Relaxed structures: Mo2Ga2C

In Mo2Ga2C, one Ga atom in 16 was replaced by Si or Ge. All runs used one cell of 40 atoms, in which the atoms and the lattice relaxed.

Mo2Ga2C (P63/mmc), relaxed in r2SCAN:
{"group": "P6_3/mmc", "cell": {"a": 3.041, "c": 18.007}, "sites": [["C", "2a", 0, 0, 0], ["Ga", "4f", "1/3", "2/3", 0.1818], ["Mo", "4f", "1/3", "2/3", 0.5656]]}

Si substituting for Ga in Mo2Ga2C (P63/mmc), 1 in 16, relaxed in r2SCAN:
{"group": "P3m1", "cell": {"a": 6.094, "c": 17.891}, "sites": [["C", "1b", "1/3", "2/3", 0.5021], ["C", "1b", "1/3", "2/3", 0.9986], ["C", "3d", 0.3324, 0.1662, 0.5009], ["C", "3d", 0.3326, 0.1663, 0.9993], ["Ga", "1a", 0, 0, 0.8145], ["Ga", "1c", "2/3", "1/3", 0.1816], ["Ga", "1c", "2/3", "1/3", 0.3189], ["Ga", "3d", 0.1666, 0.3331, 0.3187], ["Ga", "3d", 0.1668, 0.3336, 0.1817], ["Ga", "3d", 0.501, 0.002, 0.818], ["Ga", "3d", 0.503, 0.006, 0.6822], ["Mo", "1a", 0, 0, 0.0649], ["Mo", "1a", 0, 0, 0.4353], ["Mo", "1c", "2/3", "1/3", 0.5656], ["Mo", "1c", "2/3", "1/3", 0.9342], ["Mo", "3d", 0.0005, 0.5003, 0.0647], ["Mo", "3d", 0.0012, 0.5006, 0.436], ["Mo", "3d", 0.164, 0.3279, 0.5685], ["Mo", "3d", 0.1663, 0.3327, 0.933], ["Si", "1a", 0, 0, 0.6757]]}

Si substituting for Ga in Mo2Ga2C (P63/mmc), 1 in 16, relaxed in PBEsol:
{"group": "P3m1", "cell": {"a": 6.034, "c": 17.917}, "sites": [["C", "1b", "1/3", "2/3", 0.5021], ["C", "1b", "1/3", "2/3", 0.9987], ["C", "3d", 0.3322, 0.1661, 0.5009], ["C", "3d", 0.3326, 0.1663, 0.9993], ["Ga", "1a", 0, 0, 0.8145], ["Ga", "1c", "2/3", "1/3", 0.1817], ["Ga", "1c", "2/3", "1/3", 0.3188], ["Ga", "3d", 0.1666, 0.3332, 0.3186], ["Ga", "3d", 0.1668, 0.3336, 0.1818], ["Ga", "3d", 0.5009, 0.0018, 0.8179], ["Ga", "3d", 0.5027, 0.0054, 0.6823], ["Mo", "1a", 0, 0, 0.065], ["Mo", "1a", 0, 0, 0.4352], ["Mo", "1c", "2/3", "1/3", 0.5657], ["Mo", "1c", "2/3", "1/3", 0.934], ["Mo", "3d", 0.0004, 0.5002, 0.0648], ["Mo", "3d", 0.001, 0.5005, 0.436], ["Mo", "3d", 0.1643, 0.3285, 0.5683], ["Mo", "3d", 0.1663, 0.3327, 0.933], ["Si", "1a", 0, 0, 0.676]]}

Si substituting for Ga in Mo2Ga2C (P63/mmc), 1 in 16, relaxed in HSE06:
{"group": "P3m1", "cell": {"a": 6.073, "c": 17.858}, "sites": [["C", "1b", "1/3", "2/3", 0.5021], ["C", "1b", "1/3", "2/3", 0.9987], ["C", "3d", 0.3326, 0.1663, 0.501], ["C", "3d", 0.3327, 0.1663, 0.9991], ["Ga", "1a", 0, 0, 0.8149], ["Ga", "1c", "2/3", "1/3", 0.181], ["Ga", "1c", "2/3", "1/3", 0.3195], ["Ga", "3d", 0.1664, 0.3328, 0.3193], ["Ga", "3d", 0.1668, 0.3336, 0.1811], ["Ga", "3d", 0.501, 0.002, 0.8186], ["Ga", "3d", 0.5027, 0.0055, 0.6817], ["Mo", "1a", 0, 0, 0.0636], ["Mo", "1a", 0, 0, 0.4364], ["Mo", "1c", "2/3", "1/3", 0.5649], ["Mo", "1c", "2/3", "1/3", 0.9351], ["Mo", "3d", 0.0004, 0.5002, 0.0635], ["Mo", "3d", 0.0012, 0.5006, 0.4369], ["Mo", "3d", 0.164, 0.328, 0.5676], ["Mo", "3d", 0.1664, 0.3329, 0.9341], ["Si", "1a", 0, 0, 0.6748]]}

Ge substituting for Ga in Mo2Ga2C (P63/mmc), 1 in 16, relaxed in r2SCAN:
{"group": "P3m1", "cell": {"a": 6.104, "c": 17.9}, "sites": [["C", "1b", "1/3", "2/3", 0.5017], ["C", "1b", "1/3", "2/3", 0.9992], ["C", "3d", 0.3327, 0.1663, 0.5003], ["C", "3d", 0.3329, 0.1664, 0.9995], ["Ga", "1a", 0, 0, 0.818], ["Ga", "1c", "2/3", "1/3", 0.1815], ["Ga", "1c", "2/3", "1/3", 0.3187], ["Ga", "3d", 0.1667, 0.3334, 0.3185], ["Ga", "3d", 0.1667, 0.3335, 0.1815], ["Ga", "3d", 0.5007, 0.0014, 0.8181], ["Ga", "3d", 0.5028, 0.0056, 0.6817], ["Ge", "1a", 0, 0, 0.6789], ["Mo", "1a", 0, 0, 0.0649], ["Mo", "1a", 0, 0, 0.4349], ["Mo", "1c", "2/3", "1/3", 0.5652], ["Mo", "1c", "2/3", "1/3", 0.9344], ["Mo", "3d", 0.0002, 0.5001, 0.0647], ["Mo", "3d", 0.0011, 0.5005, 0.4356], ["Mo", "3d", 0.1646, 0.3293, 0.5672], ["Mo", "3d", 0.1666, 0.3332, 0.9336]]}

Ge substituting for Ga in Mo2Ga2C (P63/mmc), 1 in 16, relaxed in PBEsol:
{"group": "P3m1", "cell": {"a": 6.043, "c": 17.924}, "sites": [["C", "1b", "1/3", "2/3", 0.5016], ["C", "1b", "1/3", "2/3", 0.9992], ["C", "3d", 0.3326, 0.1663, 0.5003], ["C", "3d", 0.3329, 0.1664, 0.9995], ["Ga", "1a", 0, 0, 0.818], ["Ga", "1c", "2/3", "1/3", 0.1816], ["Ga", "1c", "2/3", "1/3", 0.3186], ["Ga", "3d", 0.1667, 0.3334, 0.3184], ["Ga", "3d", 0.1667, 0.3334, 0.1817], ["Ga", "3d", 0.5006, 0.0013, 0.818], ["Ga", "3d", 0.5025, 0.0049, 0.6819], ["Ge", "1a", 0, 0, 0.6792], ["Mo", "1a", 0, 0, 0.065], ["Mo", "1a", 0, 0, 0.4349], ["Mo", "1c", "2/3", "1/3", 0.5653], ["Mo", "1c", "2/3", "1/3", 0.9343], ["Mo", "3d", 0.0002, 0.5001, 0.0648], ["Mo", "3d", 0.0009, 0.5004, 0.4355], ["Mo", "3d", 0.1648, 0.3297, 0.5671], ["Mo", "3d", 0.1666, 0.3332, 0.9336]]}

Ge substituting for Ga in Mo2Ga2C (P63/mmc), 1 in 16, relaxed in HSE06:
{"group": "P3m1", "cell": {"a": 6.078, "c": 17.88}, "sites": [["C", "1b", "1/3", "2/3", 0.5016], ["C", "1b", "1/3", "2/3", 0.9992], ["C", "3d", 0.3329, 0.1664, 0.9994], ["C", "3d", 0.3329, 0.1664, 0.5005], ["Ga", "1a", 0, 0, 0.8184], ["Ga", "1c", "2/3", "1/3", 0.1809], ["Ga", "1c", "2/3", "1/3", 0.3192], ["Ga", "3d", 0.1666, 0.3331, 0.3191], ["Ga", "3d", 0.1667, 0.3335, 0.181], ["Ga", "3d", 0.5008, 0.0015, 0.8187], ["Ga", "3d", 0.5026, 0.0051, 0.6813], ["Ge", "1a", 0, 0, 0.6782], ["Mo", "1a", 0, 0, 0.0638], ["Mo", "1a", 0, 0, 0.436], ["Mo", "1c", "2/3", "1/3", 0.5645], ["Mo", "1c", "2/3", "1/3", 0.9352], ["Mo", "3d", 0.0002, 0.5001, 0.0637], ["Mo", "3d", 0.0009, 0.5004, 0.4365], ["Mo", "3d", 0.1648, 0.3295, 0.5664], ["Mo", "3d", 0.1666, 0.3332, 0.9345]]}
